Relaxed structures from a DFT study of Ti on Sc's site at the coherent twin boundary on (111) in Al3Sc (Pm-3m)

They can include metastable forms and reference structures, such as a clean host or a free molecule. Learned potentials proposed many of the starting structures, and made any amorphous part.

A guest at one site (Al126Sc41Ti), relaxed in r2SCAN:
168
Lattice="8.6692 -5.0052 0 0 10.0104 0 0 0 32.9508" pbc="T T T"
Sc 5.779 -3.337 1.241
Al 1.443 -0.833 1.244
Al 4.336 -0.833 1.244
Al 7.222 -0.833 1.243
Al 0 1.666 1.244
Sc 2.89 1.668 1.246
Al 5.779 1.666 1.244
Al 1.447 4.172 1.244
Al 4.333 4.172 1.244
Al 7.226 4.172 1.243
Sc 0 6.674 1.241
Al 2.89 6.671 1.243
Al 7.222 -2.501 3.603
Sc 0.006 0.003 3.618
Al 2.89 0.006 3.611
Sc 5.774 0.003 3.618
Al 8.667 0.002 3.603
Al 1.45 2.5 3.611
Al 4.33 2.5 3.611
Al 7.227 2.504 3.603
Sc 2.89 4.999 3.618
Al 5.782 5.007 3.603
Al 1.445 7.505 3.603
Al 4.335 7.505 3.603
Al 7.231 -4.169 5.958
Al 5.775 -1.664 5.958
Sc 8.661 -1.664 5.969
Al 1.464 0.845 5.98
Al 4.316 0.845 5.98
Al 7.218 0.836 5.958
Al 2.89 3.315 5.98
Sc 5.787 3.341 5.969
Al 1.447 5.833 5.958
Al 4.333 5.833 5.958
Al 0.004 8.347 5.958
Sc 2.89 8.333 5.969
Sc 5.779 -3.337 8.292
Al 1.399 -0.768 8.292
Al 4.38 -0.768 8.292
Al 7.139 -0.785 8.292
Al 0.034 1.596 8.292
Al 5.745 1.596 8.292
Ti 2.89 1.668 8.292
Al 1.525 4.177 8.292
Al 4.255 4.177 8.292
Al 7.31 4.221 8.292
Al 2.89 6.575 8.292
Sc 0 6.674 8.292
Al 7.231 -4.169 10.626
Al 5.775 -1.664 10.626
Sc 8.661 -1.664 10.614
Al 1.464 0.845 10.603
Al 4.316 0.845 10.603
Al 7.218 0.836 10.626
Al 2.89 3.315 10.603
Sc 5.787 3.341 10.614
Al 1.447 5.833 10.626
Al 4.333 5.833 10.626
Al 0.004 8.347 10.626
Sc 2.89 8.333 10.614
Al 7.222 -2.501 12.98
Sc 0.006 0.003 12.965
Al 2.89 0.006 12.972
Sc 5.774 0.003 12.965
Al 8.667 0.002 12.98
Al 1.45 2.5 12.972
Al 4.33 2.5 12.972
Al 7.227 2.504 12.98
Sc 2.89 4.999 12.965
Al 5.782 5.007 12.98
Al 1.445 7.505 12.98
Al 4.335 7.505 12.98
Sc 5.779 -3.337 15.342
Al 1.443 -0.833 15.339
Al 4.336 -0.833 15.339
Al 7.222 -0.833 15.34
Al 0 1.666 15.339
Sc 2.89 1.668 15.337
Al 5.779 1.666 15.339
Al 1.447 4.172 15.339
Al 4.333 4.172 15.339
Al 7.226 4.172 15.34
Sc 0 6.674 15.342
Al 2.89 6.671 15.34
Al 7.226 -4.172 17.703
Sc 2.89 -1.668 17.7
Al 5.779 -1.667 17.703
Al 1.443 0.833 17.702
Al 4.336 0.833 17.702
Al 7.223 0.834 17.703
Sc 0 3.337 17.7
Al 2.89 3.338 17.702
Sc 5.779 3.337 17.7
Al 1.446 5.839 17.703
Al 4.333 5.839 17.703
Al 0 8.343 17.703
Al 4.332 -2.501 20.066
Al 7.227 -2.501 20.066
Sc 0 0 20.073
Al 2.89 -0.002 20.065
Sc 5.78 0 20.073
Al 1.443 2.503 20.065
Al 4.336 2.503 20.065
Al 7.222 2.504 20.066
Al 0 5.003 20.066
Sc 2.89 5.005 20.073
Al 5.78 5.003 20.066
Al 1.447 7.509 20.066
Sc 5.779 -3.337 22.437
Al 1.446 -0.835 22.42
Al 4.333 -0.835 22.42
Al 7.226 -0.835 22.42
Al 0 1.67 22.42
Sc 2.89 1.668 22.437
Al 5.779 1.67 22.42
Al 1.443 4.17 22.42
Al 4.336 4.17 22.42
Al 7.223 4.17 22.42
Sc 0 6.674 22.437
Al 2.89 6.676 22.42
Al 7.297 -4.213 24.767
Sc 2.89 -1.668 24.767
Al 5.78 -1.585 24.767
Al 1.372 0.792 24.767
Al 4.408 0.792 24.767
Al 7.152 0.792 24.767
Sc 0 3.337 24.767
Sc 5.779 3.337 24.767
Al 2.89 3.421 24.767
Al 1.517 5.798 24.767
Al 4.262 5.798 24.767
Al 0 8.426 24.767
Sc 5.779 -3.337 27.097
Al 1.446 -0.835 27.114
Al 4.333 -0.835 27.114
Al 7.226 -0.835 27.114
Al 0 1.67 27.114
Sc 2.89 1.668 27.097
Al 5.779 1.67 27.114
Al 1.443 4.17 27.114
Al 4.336 4.17 27.114
Al 7.223 4.17 27.114
Sc 0 6.674 27.097
Al 2.89 6.676 27.114
Al 4.332 -2.501 29.468
Al 7.227 -2.501 29.468
Sc 0 0 29.461
Al 2.89 -0.002 29.469
Sc 5.78 0 29.461
Al 1.443 2.503 29.469
Al 4.336 2.503 29.469
Al 7.222 2.504 29.468
Al 0 5.003 29.468
Sc 2.89 5.005 29.461
Al 5.78 5.003 29.468
Al 1.447 7.509 29.468
Al 7.226 -4.172 31.831
Sc 2.89 -1.668 31.834
Al 5.779 -1.667 31.831
Al 1.443 0.833 31.832
Al 4.336 0.833 31.832
Al 7.223 0.834 31.831
Sc 0 3.337 31.834
Al 2.89 3.338 31.832
Sc 5.779 3.337 31.834
Al 1.446 5.839 31.831
Al 4.333 5.839 31.831
Al 0 8.343 31.831

A guest at one site (Al126Sc41Ti), relaxed in r2SCAN:
168
Lattice="8.6692 -5.0052 0 0 10.0104 0 0 0 32.9508" pbc="T T T"
Al 1.445 -0.832 1.243
Al 4.336 -0.835 1.243
Al 7.223 -0.835 1.243
Al 0.002 1.667 1.243
Sc 2.894 1.671 1.246
Al 5.779 1.672 1.245
Sc 8.665 1.671 1.246
Al 1.445 4.173 1.243
Al 4.338 4.169 1.245
Al 7.221 4.169 1.245
Al 2.888 6.672 1.243
Sc 5.779 6.669 1.246
Al 7.22 -2.508 3.607
Sc 0.005 0.003 3.604
Al 2.892 0.007 3.607
Sc 5.779 -0.006 3.604
Al 8.667 0.007 3.607
Al 1.452 2.501 3.607
Al 4.351 2.512 3.623
Al 7.208 2.512 3.623
Sc 2.885 5.008 3.604
Al 5.779 4.986 3.623
Al 1.438 7.506 3.607
Al 4.339 7.502 3.607
Al 5.779 -1.668 5.945
Al 1.444 0.834 5.945
Al 4.352 0.867 5.944
Al 7.207 0.867 5.944
Al 2.926 3.335 5.944
Ti 5.779 3.337 5.915
Al 8.633 3.335 5.944
Al 1.446 5.839 5.945
Al 4.354 5.808 5.944
Al 7.205 5.808 5.944
Sc 2.89 -1.668 5.97
Sc 0 3.337 5.97
Al 8.657 -3.437 8.278
Sc 5.779 -3.321 8.286
Al 4.415 -0.773 8.278
Al 7.144 -0.773 8.278
Al 5.779 1.641 8.255
Sc 2.876 1.66 8.286
Al 1.538 4.21 8.278
Al 4.311 4.185 8.255
Al 7.248 4.185 8.255
Al 2.902 6.574 8.278
Sc 0.014 6.665 8.286
Al 1.352 9.215 8.278
Sc 2.89 -1.668 10.599
Al 5.779 -1.664 10.63
Al 1.441 0.832 10.63
Al 4.331 0.839 10.628
Al 7.228 0.839 10.628
Sc 0 3.337 10.599
Al 2.893 3.331 10.628
Sc 5.779 3.337 10.639
Al 8.666 3.331 10.628
Al 1.449 5.837 10.63
Al 4.341 5.84 10.628
Al 7.218 5.84 10.628
Al 4.335 -2.502 12.98
Al 7.224 -2.502 12.98
Al 2.889 0 12.98
Sc 5.779 0.004 12.972
Al 1.444 2.502 12.98
Al 4.332 2.501 12.989
Al 7.227 2.501 12.989
Al 0.001 5.005 12.98
Sc 2.893 5.003 12.972
Al 5.779 5.008 12.989
Sc 8.666 5.003 12.972
Al 1.446 7.507 12.98
Sc 5.779 -3.335 15.347
Al 1.443 -0.834 15.343
Al 4.336 -0.833 15.343
Al 7.223 -0.833 15.343
Al 0 1.667 15.343
Sc 2.888 1.668 15.347
Al 5.779 1.667 15.345
Al 1.446 4.171 15.343
Al 4.333 4.172 15.345
Al 7.226 4.172 15.345
Sc 0.001 6.673 15.347
Al 2.89 6.672 15.343
Al 7.225 -4.172 17.707
Sc 2.89 -1.668 17.702
Al 5.779 -1.666 17.706
Al 1.443 0.833 17.706
Al 4.335 0.834 17.707
Al 7.224 0.834 17.707
Sc 0 3.337 17.702
Al 2.89 3.337 17.707
Sc 5.779 3.337 17.706
Al 1.447 5.838 17.706
Al 4.334 5.839 17.707
Al 0 8.343 17.707
Al 4.333 -2.501 20.069
Al 7.226 -2.501 20.069
Sc 0 0 20.076
Al 2.889 -0.002 20.069
Sc 5.779 0 20.076
Al 1.443 2.503 20.069
Al 4.336 2.503 20.069
Al 7.223 2.503 20.069
Al 0 5.003 20.069
Sc 2.89 5.005 20.076
Al 5.779 5.004 20.069
Al 1.447 7.509 20.069
Sc 5.779 -3.336 22.439
Al 1.447 -0.835 22.423
Al 4.333 -0.835 22.423
Al 7.226 -0.835 22.423
Al 0 1.67 22.423
Sc 2.889 1.668 22.439
Al 5.779 1.67 22.423
Al 1.443 4.17 22.423
Al 4.336 4.17 22.423
Al 7.223 4.17 22.423
Sc 0 6.673 22.439
Al 2.89 6.676 22.423
Al 7.297 -4.213 24.769
Sc 2.89 -1.668 24.77
Al 5.779 -1.584 24.769
Al 1.372 0.792 24.769
Al 4.407 0.792 24.769
Al 7.152 0.792 24.769
Sc 0 3.337 24.77
Sc 5.779 3.337 24.77
Al 2.89 3.421 24.769
Al 1.518 5.797 24.769
Al 4.262 5.797 24.769
Al 0 8.426 24.769
Sc 5.779 -3.337 27.099
Al 1.446 -0.835 27.116
Al 4.334 -0.835 27.116
Al 7.225 -0.835 27.116
Al 0 1.67 27.116
Sc 2.89 1.668 27.099
Al 5.779 1.67 27.117
Al 1.444 4.17 27.116
Al 4.336 4.17 27.117
Al 7.223 4.17 27.117
Sc 0 6.674 27.099
Al 2.889 6.675 27.116
Al 4.333 -2.501 29.47
Al 7.226 -2.501 29.47
Sc 0 0 29.462
Al 2.89 -0.002 29.47
Sc 5.779 0.001 29.462
Al 1.443 2.503 29.47
Al 4.335 2.503 29.471
Al 7.224 2.503 29.471
Al 0 5.003 29.47
Sc 2.89 5.005 29.462
Al 5.779 5.004 29.471
Al 1.447 7.508 29.47
Al 7.224 -4.171 31.832
Sc 2.89 -1.668 31.837
Al 5.779 -1.667 31.832
Al 1.444 0.834 31.832
Al 4.335 0.835 31.832
Al 7.224 0.835 31.832
Sc 0 3.337 31.837
Al 2.89 3.337 31.832
Sc 5.779 3.337 31.836
Al 1.446 5.839 31.832
Al 4.335 5.839 31.832
Al -0.001 8.342 31.832

A guest at one site (Al126Sc41Ti), relaxed in r2SCAN:
168
Lattice="8.6692 -5.0052 0 0 10.0104 0 0 0 32.9508" pbc="T T T"
Sc 5.773 -3.333 1.238
Al 4.329 -0.835 1.25
Al 7.228 -0.839 1.25
Sc 2.896 1.672 1.238
Al 5.781 1.674 1.25
Al 1.441 4.167 1.25
Al 4.34 4.17 1.25
Sc 0 6.666 1.238
Al 2.888 6.679 1.25
Al 1.427 -0.824 1.277
Al 0 1.647 1.277
Al 7.242 4.181 1.277
Al 4.336 -2.503 3.596
Al 7.24 -2.531 3.596
Ti 0 0 3.612
Al 2.857 0.001 3.596
Sc 5.779 0 3.602
Al 1.429 2.474 3.596
Al 4.333 2.502 3.596
Al 7.242 2.53 3.596
Al 0 5.007 3.596
Sc 2.89 5.005 3.602
Al 5.812 5.006 3.596
Al 1.428 7.535 3.596
Al 7.237 -4.178 5.91
Al 5.781 -1.675 5.934
Al 1.433 0.827 5.91
Al 4.328 0.836 5.934
Al 7.229 0.839 5.934
Al 2.888 3.33 5.934
Al 1.44 5.844 5.934
Al 4.341 5.841 5.934
Al 0 8.356 5.91
Sc 2.896 -1.672 5.96
Sc 0 3.345 5.96
Sc 5.773 3.333 5.96
Sc 5.785 -3.34 8.274
Al 1.37 -0.791 8.275
Al 4.41 -0.793 8.281
Al 7.151 -0.79 8.281
Al 0 1.582 8.275
Al 5.778 1.582 8.281
Sc 2.885 1.665 8.274
Al 1.518 4.216 8.281
Al 4.259 4.212 8.281
Al 7.299 4.214 8.275
Al 2.892 6.588 8.281
Sc 0 6.679 8.274
Al 7.221 -4.169 10.624
Sc 2.89 -1.668 10.608
Al 5.78 -1.672 10.624
Al 1.448 0.836 10.624
Al 4.332 0.835 10.624
Al 7.227 0.836 10.624
Sc 0 3.337 10.608
Al 2.889 3.334 10.624
Sc 5.78 3.337 10.608
Al 1.442 5.841 10.624
Al 4.338 5.841 10.624
Al 0 8.339 10.624
Al 4.336 -2.504 12.98
Al 7.223 -2.504 12.979
Sc 0 0 12.969
Al 2.89 0.002 12.979
Sc 5.779 0 12.971
Al 1.447 2.501 12.979
Al 4.333 2.502 12.98
Al 7.226 2.502 12.979
Al 0 5.007 12.98
Sc 2.89 5.005 12.971
Al 5.78 5.007 12.979
Al 1.443 7.507 12.979
Sc 5.779 -3.337 15.345
Al 1.444 -0.833 15.342
Al 4.336 -0.834 15.342
Al 7.223 -0.834 15.342
Al 0 1.667 15.342
Sc 2.89 1.669 15.345
Al 5.78 1.667 15.342
Al 1.446 4.171 15.342
Al 4.334 4.172 15.342
Al 7.226 4.172 15.342
Sc 0 6.673 15.345
Al 2.89 6.672 15.342
Al 7.226 -4.172 17.706
Sc 2.89 -1.668 17.703
Al 5.78 -1.667 17.706
Al 1.443 0.833 17.706
Al 4.336 0.833 17.706
Al 7.223 0.834 17.706
Sc 0 3.337 17.703
Al 2.89 3.338 17.706
Sc 5.78 3.337 17.703
Al 1.446 5.839 17.706
Al 4.333 5.839 17.706
Al 0 8.344 17.706
Al 4.333 -2.502 20.069
Al 7.226 -2.501 20.069
Sc 0 0 20.078
Al 2.89 -0.002 20.069
Sc 5.779 0 20.077
Al 1.443 2.504 20.069
Al 4.336 2.504 20.069
Al 7.222 2.504 20.069
Al 0 5.003 20.069
Sc 2.89 5.005 20.077
Al 5.779 5.003 20.069
Al 1.447 7.509 20.069
Sc 5.78 -3.337 22.44
Al 1.447 -0.835 22.425
Al 4.333 -0.835 22.424
Al 7.226 -0.835 22.424
Al 0 1.671 22.425
Sc 2.89 1.668 22.44
Al 5.779 1.67 22.424
Al 1.443 4.17 22.424
Al 4.336 4.17 22.424
Al 7.223 4.17 22.425
Sc 0 6.674 22.44
Al 2.89 6.676 22.424
Al 7.297 -4.213 24.773
Sc 2.89 -1.668 24.772
Al 5.779 -1.585 24.772
Al 1.372 0.792 24.773
Al 4.407 0.793 24.772
Al 7.152 0.792 24.772
Sc 0 3.337 24.772
Sc 5.78 3.337 24.772
Al 2.89 3.42 24.772
Al 1.517 5.797 24.772
Al 4.262 5.798 24.772
Al 0 8.426 24.773
Sc 5.779 -3.337 27.103
Al 1.447 -0.836 27.121
Al 4.333 -0.835 27.12
Al 7.226 -0.835 27.12
Al 0 1.671 27.121
Sc 2.89 1.668 27.103
Al 5.779 1.671 27.12
Al 1.443 4.17 27.12
Al 4.336 4.17 27.12
Al 7.222 4.17 27.121
Sc 0 6.674 27.103
Al 2.89 6.676 27.12
Al 4.332 -2.501 29.474
Al 7.227 -2.501 29.475
Sc 0 0 29.472
Al 2.89 -0.003 29.475
Sc 5.779 0 29.467
Al 1.442 2.504 29.475
Al 4.337 2.504 29.474
Al 7.222 2.504 29.475
Al 0 5.002 29.474
Sc 2.89 5.005 29.467
Al 5.78 5.003 29.475
Al 1.447 7.509 29.475
Al 7.229 -4.173 31.842
Sc 2.884 -1.665 31.846
Al 5.778 -1.667 31.835
Al 1.441 0.832 31.842
Al 4.337 0.835 31.835
Al 7.224 0.832 31.835
Sc 0 3.33 31.846
Al 2.892 3.338 31.835
Sc 5.785 3.34 31.846
Al 1.445 5.837 31.835
Al 4.333 5.84 31.835
Al 0 8.347 31.842

A guest at one site (Al126Sc41Ti), relaxed in r2SCAN:
168
Lattice="8.6692 -5.0052 0 0 10.0104 0 0 0 32.9508" pbc="T T T"
Sc 5.779 -3.337 1.231
Al 1.46 -0.805 1.234
Al 4.319 -0.805 1.234
Al 7.223 -0.833 1.234
Al 0.033 1.667 1.234
Ti 2.89 1.668 1.233
Al 5.746 1.667 1.234
Al 1.463 4.143 1.234
Al 4.317 4.143 1.234
Al 7.226 4.172 1.234
Sc 0 6.674 1.231
Al 2.89 6.672 1.234
Al 4.331 -2.499 3.58
Al 7.229 -2.502 3.58
Al 2.89 0.022 3.554
Sc 5.786 -0.004 3.597
Al 1.464 2.492 3.554
Al 4.316 2.492 3.554
Al 7.219 2.504 3.58
Al 0.002 5 3.58
Sc 2.89 5.012 3.597
Al 5.778 5 3.58
Sc 8.663 5.002 3.597
Al 1.448 7.512 3.58
Sc 2.89 -1.662 5.944
Al 5.781 -1.67 5.936
Al 1.45 0.837 5.93
Al 4.329 0.837 5.93
Al 7.226 0.834 5.936
Sc 0.005 3.334 5.944
Al 2.89 3.331 5.93
Sc 5.774 3.334 5.944
Al 8.668 3.335 5.936
Al 1.444 5.841 5.936
Al 4.335 5.841 5.936
Al 7.222 5.839 5.936
Sc 5.779 -3.337 8.281
Al 1.373 -0.793 8.281
Al 4.406 -0.793 8.281
Al 7.153 -0.793 8.281
Al 0 1.586 8.281
Al 5.779 1.586 8.281
Sc 2.89 1.668 8.276
Al 1.517 4.212 8.281
Al 4.263 4.212 8.281
Al 7.296 4.212 8.281
Al 2.89 6.591 8.281
Sc 0 6.674 8.281
Al 7.223 -4.17 10.628
Sc 2.89 -1.669 10.612
Al 5.779 -1.67 10.628
Al 1.447 0.835 10.629
Al 4.333 0.835 10.629
Al 7.225 0.835 10.628
Sc 0 3.337 10.612
Al 2.89 3.335 10.629
Sc 5.78 3.337 10.612
Al 1.443 5.84 10.628
Al 4.336 5.84 10.628
Al 0 8.34 10.628
Al 4.336 -2.503 12.983
Al 7.223 -2.503 12.983
Sc 0 0 12.976
Al 2.89 0.002 12.983
Sc 5.779 0 12.976
Al 1.447 2.501 12.983
Al 4.333 2.501 12.983
Al 7.226 2.502 12.983
Al 0 5.007 12.983
Sc 2.89 5.005 12.976
Al 5.78 5.007 12.983
Al 1.443 7.507 12.983
Sc 5.779 -3.337 15.349
Al 1.444 -0.834 15.346
Al 4.336 -0.834 15.346
Al 7.223 -0.834 15.346
Al 0 1.667 15.346
Sc 2.89 1.668 15.349
Al 5.779 1.667 15.346
Al 1.446 4.172 15.346
Al 4.334 4.172 15.346
Al 7.225 4.172 15.346
Sc 0 6.674 15.349
Al 2.89 6.672 15.346
Al 7.225 -4.172 17.71
Sc 2.89 -1.668 17.706
Al 5.78 -1.667 17.71
Al 1.444 0.834 17.71
Al 4.336 0.834 17.71
Al 7.223 0.833 17.71
Sc 0 3.337 17.706
Al 2.89 3.338 17.71
Sc 5.779 3.337 17.706
Al 1.446 5.839 17.71
Al 4.333 5.839 17.71
Al 0 8.343 17.71
Al 4.333 -2.502 20.073
Al 7.226 -2.501 20.073
Sc 0 0 20.081
Al 2.89 -0.002 20.072
Sc 5.779 0 20.081
Al 1.443 2.504 20.072
Al 4.336 2.504 20.072
Al 7.223 2.504 20.073
Al 0 5.003 20.073
Sc 2.89 5.005 20.081
Al 5.78 5.003 20.073
Al 1.447 7.509 20.073
Sc 5.779 -3.337 22.445
Al 1.447 -0.835 22.428
Al 4.333 -0.835 22.428
Al 7.226 -0.835 22.427
Al 0 1.671 22.428
Sc 2.89 1.668 22.441
Al 5.779 1.671 22.428
Al 1.443 4.17 22.428
Al 4.336 4.17 22.428
Al 7.223 4.17 22.427
Sc 0 6.674 22.445
Al 2.89 6.675 22.427
Al 7.298 -4.213 24.775
Sc 2.89 -1.669 24.775
Al 5.779 -1.584 24.775
Al 1.374 0.794 24.776
Al 4.405 0.794 24.776
Al 7.151 0.793 24.775
Sc 0 3.337 24.775
Sc 5.78 3.337 24.775
Al 2.89 3.418 24.776
Al 1.518 5.797 24.775
Al 4.262 5.797 24.775
Al 0.001 8.426 24.775
Sc 5.779 -3.337 27.107
Al 1.446 -0.834 27.123
Al 4.333 -0.834 27.123
Al 7.225 -0.835 27.122
Al 0 1.67 27.123
Sc 2.89 1.668 27.113
Al 5.779 1.67 27.123
Al 1.444 4.17 27.123
Al 4.335 4.17 27.123
Al 7.223 4.17 27.122
Sc 0 6.674 27.107
Al 2.89 6.675 27.122
Al 7.225 -2.5 29.475
Sc 0.005 0.003 29.474
Al 2.89 0.003 29.481
Sc 5.774 0.003 29.474
Al 8.667 -0.002 29.475
Al 1.447 2.501 29.481
Al 4.332 2.501 29.481
Al 7.223 2.505 29.475
Sc 2.89 4.999 29.474
Al 5.781 5.003 29.475
Al 1.448 7.507 29.475
Al 4.332 7.507 29.475
Al 7.233 -4.174 31.839
Al 5.778 -1.66 31.839
Sc 8.663 -1.665 31.833
Al 7.216 0.832 31.839
Sc 5.786 3.34 31.833
Al 1.451 5.834 31.839
Al 4.328 5.834 31.839
Sc 2.89 8.335 31.833
Al 0.002 8.35 31.839
Al 1.461 0.843 31.864
Al 4.319 0.843 31.864
Al 2.89 3.318 31.864
